Relaxed surfaces of YLa3O6 (Ia-3)

Miller indices refer to the conventional cell with roughly a = 11.2 Å. A slab's termination, or an adsorbate's site, needn't be the most stable one. Unless it was free, the lattice is the bulk crystal's, which may come from another functional.

A (111) slab (48 La, 96 O and 16 Y atoms), relaxed in r2SCAN:
160
Lattice="15.8276 0 0 7.9138 13.7071 0 0 0 27.4716" pbc="T T F"
O 15.797 2.1 7.945
O 21.938 12.631 7.945
O 9.747 12.683 7.945
O 4.016 2.141 8.252
O 11.966 2.407 8.252
O 7.76 9.159 8.252
O 7.686 2.214 8.422
O 10.067 5.549 8.422
O 5.988 5.944 8.422
O 13.571 5.522 8.481
O 20.087 8.992 8.481
O 13.825 12.9 8.481
La 12.216 0.123 8.747
La 1.913 3.067 8.747
La 9.863 3.167 8.703
La 5.725 3.582 8.703
La 8.154 6.958 8.703
La 9.613 10.517 8.747
Y 0 0 8.752
La 14.046 3.258 8.982
La 21.81 10.535 8.982
La 11.627 13.621 8.982
Y 7.831 0.08 9.102
Y 11.843 6.741 9.102
Y 4.068 6.885 9.102
La 15.47 6.639 9.165
La 18.17 10.078 9.165
La 13.842 10.697 9.165
O 17.659 7.714 9.397
O 13.678 8.264 9.397
O 16.145 11.436 9.397
O 9.946 0.775 9.605
O 3.612 4.706 9.605
O 10.184 8.226 9.605
O 16.124 4.477 9.849
O 11.643 11.212 9.849
O 19.717 11.725 9.849
O 13.973 0.956 9.99
O 1.756 1.128 9.99
O 8.013 11.623 9.99
O 6.138 3.499 11.03
O 9.729 3.566 11.03
O 7.875 6.642 11.03
O 7.602 0.074 11.272
O 11.963 6.546 11.272
O 4.177 7.087 11.272
O 13.749 3.723 11.474
O 15.515 6.805 11.495
O 18.004 10.034 11.495
O 21.557 10.046 11.474
O 13.964 10.575 11.495
O 12.177 13.646 11.474
La 9.666 1.276 11.932
La 4.186 4.698 11.932
La 9.89 7.733 11.932
La 17.747 7.667 11.931
La 13.594 8.212 11.931
La 16.142 11.535 11.931
Y 15.787 4.517 12.11
Y 7.914 4.569 12.103
Y 19.849 11.414 12.11
Y 11.846 11.483 12.11
La 2.218 0.988 12.303
La 5.894 1.439 12.326
La 13.863 1.427 12.303
La 11.634 4.385 12.326
La 6.213 7.883 12.326
La 7.66 11.293 12.303
O 16.071 2.331 12.689
O 9.811 12.331 12.689
O 21.601 12.752 12.689
O 17.858 5.414 12.785
O 11.587 9.242 12.785
O 18.038 12.758 12.785
O 11.616 2.057 13.052
O 3.887 2.619 13.052
O 8.238 9.031 13.052
O 7.961 2.531 13.201
O 6.125 5.547 13.201
O 9.656 5.629 13.201
O 14.086 8.078 14.27
O 17.616 8.16 14.27
O 15.781 11.176 14.27
O 15.503 4.676 14.419
O 19.854 11.088 14.419
O 12.125 11.65 14.419
O 5.704 0.949 14.686
O 12.154 4.465 14.686
O 5.884 8.293 14.686
O 2.141 0.955 14.783
O 13.93 1.376 14.783
O 7.67 11.376 14.783
La 17.528 5.824 15.145
La 12.107 9.323 15.145
La 17.847 12.268 15.145
La 16.081 2.414 15.168
La 9.878 12.28 15.168
La 21.524 12.719 15.168
Y 11.895 2.224 15.361
Y 3.892 2.293 15.361
Y 15.828 9.138 15.368
Y 7.954 9.19 15.361
La 7.6 2.172 15.541
La 10.147 5.496 15.541
La 5.995 6.04 15.541
La 13.852 5.974 15.54
La 19.556 9.009 15.54
La 14.075 12.431 15.54
O 11.564 0.061 15.998
O 9.778 3.132 15.977
O 2.185 3.661 15.998
O 5.737 3.673 15.977
O 8.226 6.902 15.977
O 9.992 9.984 15.998
O 19.565 6.62 16.199
O 11.778 7.161 16.199
O 16.14 13.634 16.199
O 15.866 7.065 16.442
O 14.013 10.141 16.442
O 17.604 10.208 16.442
O 15.728 2.084 17.481
O 21.986 12.579 17.481
O 9.769 12.751 17.481
O 4.025 1.982 17.622
O 12.099 2.495 17.622
O 7.618 9.231 17.622
O 13.558 5.481 17.867
O 20.129 9.001 17.867
O 13.796 12.932 17.867
O 7.596 2.271 18.074
O 10.063 5.443 18.074
O 6.082 5.993 18.074
La 9.899 3.01 18.306
La 5.571 3.629 18.306
La 8.271 7.068 18.306
Y 19.673 6.822 18.37
Y 11.899 6.966 18.37
Y 15.911 13.627 18.37
La 12.115 0.086 18.49
La 1.931 3.172 18.49
La 9.696 10.449 18.49
Y 0 0 18.72
La 14.128 3.19 18.725
La 21.829 10.641 18.725
La 11.526 13.584 18.725
La 15.588 6.749 18.769
La 18.016 10.125 18.769
La 13.879 10.54 18.769
O 9.917 0.807 18.991
O 3.654 4.715 18.991
O 17.753 7.763 19.049
O 10.17 8.185 18.991
O 13.674 8.158 19.049
O 16.056 11.493 19.049
O 15.982 4.548 19.22
O 11.776 11.3 19.22
O 19.726 11.566 19.22
O 13.994 1.024 19.526
O 1.803 1.076 19.526
O 7.944 11.607 19.526

A (110) slab (24 La, 48 O and 8 Y atoms), relaxed in r2SCAN with the first 33 atoms held:
80
Lattice="9.6924 0 0 -3.2308 9.1381 0 0 0 30.0464" pbc="T T F"
O 7.149 6.533 12.024
Y 1.615 2.285 12.085
Y 4.846 6.854 12.085
O 2.544 7.174 12.146
O -0.687 2.071 12.332
La -1.412 4.425 12.334
O 2.282 0.078 12.393
La 1.819 5.567 13.814
O 5.512 8.224 13.842
O 4.28 5.519 13.903
O 5.512 0.837 13.977
La 4.643 3.139 14.063
O 2.182 3.191 14.15
La -1.819 7.708 14.063
O 7.007 3.59 14.224
La 7.873 1.286 14.313
O -0.546 5.654 14.285
O -0.687 9.031 15.734
O 2.182 6.896 15.795
La 4.643 6.997 15.793
Y 4.846 0 16.042
O -0.546 2.505 15.981
Y -1.615 4.569 16.042
O 7.007 6.633 16.103
O 7.149 0.107 16.35
La 1.819 2.141 16.291
O 4.28 2.242 16.289
O 7.007 3.484 17.799
La -1.412 7.852 17.771
O -0.546 5.548 17.86
O 4.28 5.947 17.934
La 8.281 1.43 18.02
La 1.819 5.999 18.02
O 5.824 4.501 7.932
O 8.684 2.299 8.016
La 1.287 2.473 8.004
O 3.605 1.81 8.185
O 2.866 7.369 8.173
Y 7.987 4.484 8.373
La 5.116 6.649 8.393
Y 1.589 9.098 8.421
O 0.667 4.547 8.524
O -2.154 6.662 8.575
La 4.925 3.244 9.687
O 0.556 8.02 9.93
O 5.848 0.977 9.979
O 1.028 1.429 10.01
La 1.841 5.981 9.994
La 8.246 1.376 10.124
O 4.198 5.497 10.244
O 7.319 3.657 10.265
La -1.838 8.109 10.338
O 5.43 8.162 10.288
O 3.905 2.499 11.828
O 0.958 4.505 11.762
La 4.617 0.135 11.918
O 2.204 3.636 18.14
O 0.972 8.332 18.13
O 0.929 0.916 18.195
La 4.634 3.584 18.235
O 7.137 7.022 19.727
O 4.246 9.04 19.736
La 7.88 4.672 19.753
O 3.905 2.027 19.98
Y 1.571 2.282 20.023
Y 4.854 6.853 20.043
O -0.696 2.587 20.053
O 2.55 6.622 20.282
La 1.822 9.033 20.313
O 5.475 4.627 20.39
O 1.027 0.75 21.492
La 8.341 0.898 21.673
O 2.288 3.731 21.66
O -0.774 5.474 21.714
O 6.058 1.497 21.92
La 4.537 3.165 21.852
La -1.837 7.692 21.866
O 0.544 7.99 21.917
O 5.458 7.743 22.017
La 1.37 5.823 22.087
